Relaxed structures: amorphous Si37Y34Hf29 oxide

A learned potential made each cell by melting and quenching, and DFT then relaxed it at 0 K.

A cell of the glass, with its volume free (Hf10O64Si13Y12), relaxed in r2SCAN+rVV10:
99
Lattice="10.9149 0 0 0 10.9149 0 0 0 10.9149" pbc="T T T"
O 9.428 0.316 0.196
Hf 5.486 1.935 0.22
O 7.413 1.919 0.15
O 0.648 7.275 0.222
O 3.612 8.488 0.171
Hf 0.224 5.307 0.401
Hf 7.522 6.687 0.419
O 1.843 3.975 0.54
O 0.985 0.614 0.671
Si 4.342 7.18 0.743
Y 1.647 9.289 0.739
O 9.272 5.921 0.887
O 3.45 1.81 1.24
O 5.783 7.776 1.196
Si 10.476 0.421 1.447
O 6.687 5.267 1.494
Hf 3.508 3.906 1.642
O 8.194 8.149 1.635
O 5.388 0.405 1.69
O 3.607 6.046 1.652
Hf 6.747 9.551 2.002
O 10.562 9.79 2.009
O 5.511 3.094 2.133
Si 3.916 0.725 2.414
O 0.377 5.374 2.41
Y 10.131 7.536 2.407
O 2.971 10.338 2.49
O 10.256 1.508 2.625
Si 6.557 4.269 2.741
O 1.722 8.24 2.944
O 8.014 10.847 2.864
O 7.827 3.333 3.144
O 2.901 3.947 3.441
Y 6.611 1.397 3.608
Y 2.198 6.064 3.579
O 5.75 9.668 3.648
Y 9.97 3.723 3.683
Si 2.187 9.586 3.808
O 4.218 1.343 3.861
O 5.883 4.85 4.067
O 1.036 10.583 4.251
Y 9.855 10.67 4.254
O 9.588 5.854 4.42
O 9.841 8.43 4.453
O 3.736 6.781 4.871
O 0.72 3.329 5.115
O 3.171 9.317 5.081
O 0.956 6.857 5.224
Y 2.966 2.606 5.309
Si 10.23 7.06 5.3
O 9.207 2.195 5.374
O 6.766 0.626 5.627
Y 5.484 5.96 5.832
O 6.747 7.785 5.797
Y 5.452 9.572 5.786
Hf 2.656 7.635 6.332
O 3.212 4.566 6.428
O 1.63 1.126 6.496
Hf 0.058 2.329 6.649
O 9.579 0.162 6.711
Hf 7.928 1.591 6.832
O 4.384 1.94 6.837
O 9.77 7.284 6.845
O 1.27 8.943 7.036
O 6.942 3.231 7.158
O 7.475 5.792 7.154
O 4.37 7.744 7.392
Hf 7.87 7.821 7.485
Si 2.235 4.769 7.692
O 1.737 6.323 7.715
O 6.71 9.477 7.729
O 9.507 3.095 7.946
O 1.157 3.566 7.906
O 4.02 10.415 7.859
Hf 1.889 10.572 7.942
Si 7.059 4.548 8.056
Si 4.248 1.137 8.182
O 5.484 4.859 8.345
Si 9.693 10.716 8.31
O 9.496 9.167 8.643
O 0.122 0.68 8.669
O 8.337 0.653 8.848
Y 0.28 7.668 8.751
O 2.857 1.336 9.044
O 3.006 4.696 9.135
Si 9.552 4.12 9.217
O 10.341 5.557 9.234
Y 5.312 8.801 9.183
O 5.437 1.274 9.271
O 7.929 4.459 9.439
O 7.201 7.405 9.423
O 1.474 9.434 9.529
Si 4.501 4.941 9.594
Y 1.265 2.233 10.189
O 4.77 6.395 10.256
Si 7.972 0.507 10.49
O 10.286 3.443 10.51
O 4.764 3.799 10.709
O 6.915 10.231 10.805

A cell of the glass, with its volume free (Hf10O64Si13Y12), relaxed in r2SCAN+rVV10:
99
Lattice="10.9274 0 0 0 10.9274 0 0 0 10.9274" pbc="T T T"
O 2.063 1.935 0.231
O 4.859 7.451 0.172
O 8.046 1.432 0.349
Si 0.578 1.247 0.404
Si 7.497 8.522 0.365
O 9.074 8.991 0.399
Hf 6.233 0.527 0.484
Si 6.748 3.761 0.75
O 0.859 10.604 0.733
O 5.542 2.676 0.782
O 4.242 0.56 0.864
O 6.198 5.274 0.991
Si 2.154 5.464 1.457
O 10.622 1.944 1.635
O 2.913 6.865 1.575
Hf 2.625 10.178 1.603
Hf 3.655 2.319 1.747
Y 10.574 7.812 1.699
Si 4.393 7.456 1.782
O 6.984 8.004 1.816
O 7.908 3.544 1.865
O 0.691 5.771 1.993
O 3.028 4.297 2.145
Y 10.124 4.189 2.164
O 9.074 6.16 2.153
O 4.315 9 2.257
O 6.837 10.887 2.369
O 2.502 0.926 2.742
Y 8.486 1.367 2.654
Hf 7.219 6.108 2.729
O 1.53 8.851 2.673
O 5.072 6.632 3.002
O 4.658 2.649 3.382
Y 6.188 9.176 3.673
O 9.998 0.146 3.774
O 10.03 8.412 3.82
O 0.811 3.649 3.851
O 9.186 3.202 4.09
O 6.656 4.596 4.107
Y 4.203 4.704 4.112
Y 0.937 1.335 4.236
O 7.407 7.218 4.376
O 1.975 6.099 4.508
O 7.094 1.963 4.566
Si 7.666 3.454 4.706
Si 9.663 9.743 4.657
Si 0.915 4.954 4.839
Y 1.33 8.332 4.751
O 4.666 10.45 4.788
O 8.073 9.928 5.137
O 2.039 10.48 5.13
O 10.311 5.452 5.226
Y 5.064 1.623 5.364
O 3.421 3.082 5.538
Si 3.455 10.103 5.854
O 3.365 8.453 5.997
O 10.57 9.607 5.983
O 10.705 1.635 6.196
O 8.12 4.077 6.166
O 4.146 5.592 6.184
Y 8.307 6.353 6.17
O 6.189 8.658 6.156
Hf 10.108 3.485 6.302
O 1.164 4.162 6.292
Si 7.294 9.733 6.619
O 6.557 0.205 6.923
Hf 4.914 7.277 6.898
O 3.666 0.029 7.202
O 5.789 2.603 7.247
Hf 3.046 4.043 7.21
O 6.579 6.296 7.491
Y 10.136 0.106 7.752
O 8.366 9.355 7.763
Si 6.577 1.453 8.028
O 9.603 6.539 8.097
O 8.2 1.562 8.336
O 9.918 3.717 8.262
O 2.853 2.611 8.445
O 1.611 5.361 8.378
O 4.809 8.14 8.671
O 4.113 5.25 8.947
O 10.893 9.49 8.878
Y 3.483 0.82 9.284
Hf 10.714 5.329 9.319
Hf 9.545 8.211 9.325
O 5.739 1.017 9.368
Si 2.694 5.754 9.519
Y 6.224 5.844 9.611
O 2.608 7.335 9.726
O 10.645 1.36 9.904
Hf 9.026 2.615 9.935
Si 3.904 8.272 9.991
O 7.302 3.87 10.113
O 7.646 7.372 10.133
O 10.69 6.981 10.451
O 3.285 9.657 10.472
O 6.54 9.659 10.7
O 10.057 4.149 10.805
O 2.041 5.02 10.808

A cell of the glass, with its volume free (Hf10O64Si13Y12), relaxed in r2SCAN+rVV10:
99
Lattice="11.1557 0 0 0 11.1557 0 0 0 11.1557" pbc="T T T"
O 5.773 1.781 0.041
O 11.129 0.982 0.088
Y 1.719 10.86 0.411
Hf 9.92 2.456 0.565
O 10.247 7.056 0.627
O 1.971 4.123 0.716
Si 10.164 8.731 0.832
O 8.637 9.192 0.832
Hf 6.891 0.452 1.108
O 10.255 4.532 1.103
O 4.066 10.9 1.103
O 5.32 8.41 1.318
Y 6.811 4.066 1.394
O 6.854 6.316 1.395
O 2.665 8.739 1.398
Si 4.083 9.461 1.808
Si 10.282 5.966 1.874
O 4.665 3.677 2.008
Si 1.47 4.378 2.214
Si 5.846 7.163 2.273
O 10.829 8.964 2.325
O 7.245 2.051 2.404
O 0.719 5.884 2.365
O 4.493 6.269 2.624
O 9.816 1.943 2.688
O 6.497 10.516 2.682
O 1.093 0.041 2.84
O 0.926 3.097 2.962
Si 4.202 4.717 3.112
O 9.38 6.349 3.087
Y 2.365 7.347 3.083
O 2.63 4.867 3.287
O 4.131 9.271 3.429
Si 0.359 9.9 3.448
O 7.48 4.284 3.729
O 6.368 7.617 3.728
Hf 8.421 2.348 4.028
Hf 0.382 1.654 4.192
O 1.208 8.839 4.316
Hf 5.931 9.707 4.339
O 10.437 10.68 4.462
O 4.863 4.428 4.572
O 8.107 9.257 4.657
Y 8.271 6.952 4.79
Si 6.454 4.26 4.992
O 2.916 6.978 5.082
O 8.199 0.641 5.219
Si 9.039 10.41 5.276
O 5.605 0.162 5.433
O 10.056 2.451 5.389
O 1.659 1.408 5.597
O 6.807 2.845 5.685
O 6.626 5.623 5.828
O 9.215 5.394 6.119
O 5.16 8.621 6.146
Hf 1.646 8.097 6.273
Y 4.547 6.513 6.353
O 0.139 6.895 6.419
Hf 6.678 1.072 6.798
O 9.339 9.98 6.82
O 7.865 7.738 6.97
Si 10.482 5.681 7.083
O 1.286 9.777 7.107
Y 2.025 0.494 7.499
O 0.123 4.312 7.466
Si 5.207 9.474 7.528
O 6.797 10.124 7.469
Si 8.173 9.149 7.642
O 2.991 7.456 7.662
O 4.188 10.717 7.67
Hf 10.066 2.678 7.822
Y 7.694 5.662 7.871
O 5.274 5.458 8.139
O 8.398 1.15 8.243
O 11.142 1.057 8.193
O 8.176 3.592 8.275
O 5.759 1.688 8.449
O 9.831 6.132 8.534
O 5.188 8.649 8.924
O 8.569 9.149 9.185
Hf 7.31 2.342 9.647
Hf 3.02 7.809 9.631
Y 9.915 10.986 9.628
Si 5.471 5.663 9.742
O 10.435 3.158 9.798
O 6.951 6.358 9.817
Y 4.579 11.146 9.894
O 1.486 6.7 9.961
O 2.747 9.757 9.953
Y 11.082 5.327 10.118
O 2.882 1.364 10.2
O 5.583 4.178 10.422
O 4.331 6.515 10.489
Y 7.04 8.36 10.742
O 6.406 10.396 10.755
O 11.082 9.489 10.907
O 8.495 1.032 10.992
Y 3.794 3.035 11.144
O 8.173 3.477 11.116

A cell of the glass, with its volume free (Hf11O66Si13Y12), relaxed in r2SCAN+rVV10:
102
Lattice="11.0167 0 0 0 11.0167 0 0 0 11.0167" pbc="T T T"
O 6.143 3.957 0.108
O 4.462 1.556 0.267
Hf 4.017 9.112 0.338
O 5.875 10.194 0.451
O 9.716 5.359 0.819
Hf 0.547 9.241 0.811
Si 3.012 1.756 0.937
Si 10.711 6.566 0.958
O 0.106 1.67 1.397
O 7.163 6.919 1.445
O 2.37 8.222 1.393
O 10.092 7.913 1.648
O 2.828 3.126 1.747
O 3.592 5.905 1.738
Y 5.569 5.288 1.777
O 2.468 0.574 1.976
O 0.946 6.067 1.98
O 7.902 3.95 2.057
O 7.151 1.361 2.171
Y 0.76 3.721 2.158
Si 2.423 6.836 2.248
O 4.554 9.361 2.292
O 0.332 10.27 2.47
Hf 6.216 10.631 2.468
Si 0.899 0.753 2.583
Si 6.967 2.763 2.853
O 5.464 3.345 2.949
Y 8.443 7.685 3.219
O 7.617 9.65 3.414
Si 8.63 4.442 3.514
O 10.202 4.581 3.579
O 0.691 1.741 3.831
O 2.429 7.235 3.803
O 1.883 4.27 3.999
O 7.846 5.707 4.108
O 5.501 0.139 4.251
O 7.869 3.109 4.251
Hf 3.846 3.784 4.33
O 4.936 5.613 4.255
Y 3.784 9.114 4.297
O 10.339 7.733 4.385
Y 0.786 6.027 4.82
O 2.055 10.088 4.766
O 6.042 7.944 4.892
O 3.288 1.981 4.968
Si 5.164 6.69 5.437
O 5.366 3.153 5.677
Y 6.94 9.895 5.662
Y 1.308 2.689 5.8
Si 10.299 8.412 5.866
O 3.831 7.468 6.031
Hf 4.808 1.271 6.134
O 10.9 9.903 6.136
O 2.979 4.474 6.211
O 8.709 8.567 6.222
Si 1.466 10.3 6.215
Y 7.044 4.242 6.282
O 0.047 4.536 6.295
O 4.599 10.167 6.295
O 6.891 0.893 6.705
O 0.223 7.348 6.701
O 1.719 0.771 6.768
O 5.596 5.9 6.834
O 9.023 3.123 7.006
O 8.655 5.7 7.018
Si 9.788 4.562 7.258
O 2.222 9.425 7.461
Hf 4.34 8.734 7.668
Hf 3.612 5.388 7.842
O 6.402 8.856 7.878
O 4.291 1.551 8.063
Hf 8.033 1.742 8.216
Y 8.281 7.58 8.207
O 0.87 2.805 8.485
O 6.861 3.395 8.46
O 1.666 5.43 8.686
O 3.437 7.26 8.676
Y 1.225 7.695 8.715
O 8.513 10.71 8.724
O 0.087 0.336 8.798
Y 2.543 0.375 8.819
O 10.183 4.82 8.845
O 10.181 8.717 8.791
O 4.06 4.128 9.168
Si 0.714 4.238 9.219
Si 9.995 10.247 9.251
O 4.442 9.941 9.352
O 6.64 1.15 9.611
Hf 6.526 10.208 9.597
Hf 5.28 2.715 9.774
O 9.166 2.355 9.879
O 7.427 6.242 9.856
O 7.692 8.66 10.31
Hf 0.014 1.753 10.362
O 2.057 9.611 10.409
O 2.054 1.507 10.619
Y 8.255 4.296 10.586
O 0.436 7.278 10.729
O 0.587 3.795 10.78
Si 6.887 7.371 10.918
O 5.254 7.593 10.875
O 10.234 10.469 10.87

A cell of the glass, with its volume free (Hf10O64Si13Y12), relaxed in r2SCAN+rVV10:
99
Lattice="10.9518 0 0 0 10.9518 0 0 0 10.9518" pbc="T T T"
O 1.506 5.928 0.103
O 2.628 3.546 0.151
Si 4.447 7.229 0.211
Si 1.201 4.315 0.253
O 9.622 7.705 0.284
O 3.971 9.813 0.547
O 5.209 3.202 0.569
Si 2.371 10.027 0.634
O 9.861 10.662 0.614
Hf 6.011 9.922 0.774
Y 7.582 6.821 0.941
O 5.649 0.872 0.998
O 8.928 3.072 0.982
O 1.425 8.968 1.337
O 2.3 0.52 1.468
Y 6.905 2.481 1.749
O 0.598 4.3 1.774
O 4.186 7.287 1.823
O 7.584 9.047 1.821
Y 4.17 4.402 1.928
O 6.469 5.007 1.975
Y 10.378 9.131 2.02
Hf 10.013 3.286 2.69
O 8.577 6.159 2.771
O 5.389 9.732 2.814
O 10.878 1.607 2.936
O 3.006 2.746 3.061
O 7.215 0.833 3.241
Hf 1.769 1.057 3.316
O 10.851 7.201 3.342
Si 4.385 7.138 3.447
O 5.542 3.27 3.641
Y 1.281 5.603 3.675
O 3.49 5.793 3.674
O 8.211 3.337 3.813
O 5.948 6.948 3.817
Hf 7.303 9.834 3.754
Hf 7.059 5.154 3.912
Si 9.346 7.041 3.937
O 8.893 8.594 3.962
O 3.628 8.425 4.217
Si 4.496 9.851 4.158
O 0.806 10.325 4.204
O 3.681 0.284 4.267
O 10.759 4.205 4.35
Hf 4.114 2.474 4.83
Hf 7.411 1.835 5.067
O 2.014 1.989 5.229
O 8.823 6.154 5.189
O 5.745 9.645 5.217
O 8.285 10.935 5.233
O 1.086 6.224 5.737
O 6.338 4.69 5.762
Si 0.496 10.15 5.787
O 5.611 1.648 5.959
O 3.793 4.002 6.185
O 4.551 6.654 6.216
O 0.083 0.739 6.44
Y 10.375 4.985 6.36
O 10.176 9.368 6.362
Si 5.005 5.132 6.55
Si 1.235 1.891 6.639
Y 2.58 7.482 6.611
O 1.826 9.683 6.611
O 8.213 1.826 6.906
O 0.734 3.325 7.164
Y 5.939 8.45 7.17
Hf 8.967 10.821 7.176
O 2.345 1.432 7.749
O 7.194 6.859 7.735
O 7.162 10.229 7.657
O 3.923 8.814 7.798
O 8.807 4.56 7.935
Y 6.225 1.291 8.22
O 5.013 5.047 8.164
Hf 2.916 10.447 8.349
Y 2.708 3.826 8.383
O 2.205 6.045 8.443
Si 8.197 5.941 8.543
O 9.604 6.771 8.749
O 4.56 0.204 9.1
O 9.343 0.889 9.122
O 4.454 2.775 9.081
O 9.496 9.396 9.19
O 0.767 7.984 9.476
O 7.087 2.759 9.596
Y 9.232 3.056 9.638
Si 10.107 7.969 9.708
Si 1.904 6.872 9.808
Hf 5.738 4.214 9.851
O 0.325 3.819 9.965
O 7.54 5.503 10.009
O 1.975 10.528 10.063
Si 9.021 10.647 10.218
O 3.203 7.717 10.261
O 7.418 10.575 10.402
O 5.863 7.958 10.849
Y 3.884 1.504 10.918
O 4.618 5.64 10.902

A cell of the glass, with its volume free (Hf10O64Si13Y12), relaxed in r2SCAN+rVV10:
99
Lattice="10.9477 0 0 0 10.9477 0 0 0 10.9477" pbc="T T T"
O 7.864 2.225 0.011
Hf 3.3 3.626 0.21
O 0.624 8.052 0.391
O 3.147 8.989 0.606
O 6.219 0.153 0.653
O 9.47 6.06 0.687
O 2.62 5.362 1.031
O 0.912 0.739 1.205
Si 7.339 1.218 1.164
O 4.896 3.687 1.327
O 6.325 5.951 1.433
O 8.718 0.481 1.611
O 9.284 8.881 1.556
Y 4.214 10.723 1.586
Y 4.048 7.064 1.722
O 2.262 2.902 1.916
O 0.157 4.625 1.935
Si 9.702 5.429 2.148
O 5.373 8.806 2.258
Si 1.604 1.504 2.444
O 6.864 2.129 2.436
Hf 6.465 4.207 2.461
Si 8.928 10.125 2.515
O 8.46 4.535 2.69
Y 0.291 8.274 2.721
O 2.832 0.584 2.987
Hf 1.997 4.679 2.958
O 2.43 7.888 3.059
O 9.863 6.608 3.241
O 7.579 9.931 3.394
O 10.232 10.197 3.493
O 3.73 5.748 3.639
Si 6.025 9.423 3.615
O 0.721 1.778 3.748
O 5.265 10.877 3.795
O 6.267 5.025 4.275
O 2.739 3.471 4.435
O 9.146 1.59 4.484
O 1.192 5.674 4.542
Y 6.97 1.33 4.642
O 5.225 2.569 4.837
Y 8.488 5.786 4.868
O 0.654 8.445 4.938
O 5.885 8.541 4.947
Hf 2.462 7.178 4.965
Hf 10.892 0.479 5.08
Y 3.513 1.184 5.063
O 10.137 4.208 5.061
Hf 4.473 4.4 5.192
O 8.916 7.856 5.409
Si 9.417 2.843 5.504
O 1.707 0.166 5.899
Si 10.288 8.447 5.938
O 7.913 3.233 5.974
Y 1.267 4.034 6.147
O 7.444 10.785 6.209
O 3.181 5.628 6.283
O 10.574 2.094 6.438
O 3.13 8.206 6.538
O 10.098 10.008 6.516
O 4.36 10.787 6.611
Hf 5.856 9.55 6.741
O 3.29 3.016 6.806
O 10.908 7.513 7.118
O 5.413 4.368 7.234
O 8.904 5.652 7.151
Y 2.458 9.935 7.635
Si 10.297 6.187 7.811
O 0.515 5.061 7.941
Hf 8.632 10.793 7.944
Si 4.264 3.473 8.012
O 5.478 8.065 8.038
Y 7.56 4.129 8.052
Y 3.854 6.669 8.206
O 8.083 1.825 8.388
O 6.894 10.138 8.503
O 2.426 1.173 8.617
O 4.906 2.163 8.782
O 3.629 4.408 9.2
O 10.06 6.612 9.339
O 2.38 7.827 9.255
O 9.289 9.427 9.284
O 4.243 10.425 9.314
Si 3.875 1.026 9.36
O 9.413 3.741 9.553
O 10.084 1.095 9.676
Si 8.924 2.228 9.735
O 6.738 5.106 9.776
O 1.384 10.089 9.798
Y 5.85 9.111 10.026
Hf 1.061 1.14 10.214
O 1.355 3.123 10.375
Y 0.12 4.924 10.436
O 4.955 6.997 10.512
Si 1.892 8.712 10.518
O 7.437 7.604 10.579
Hf 9.444 8.026 10.631
Si 6.439 6.294 10.778
O 3.489 1.426 10.923
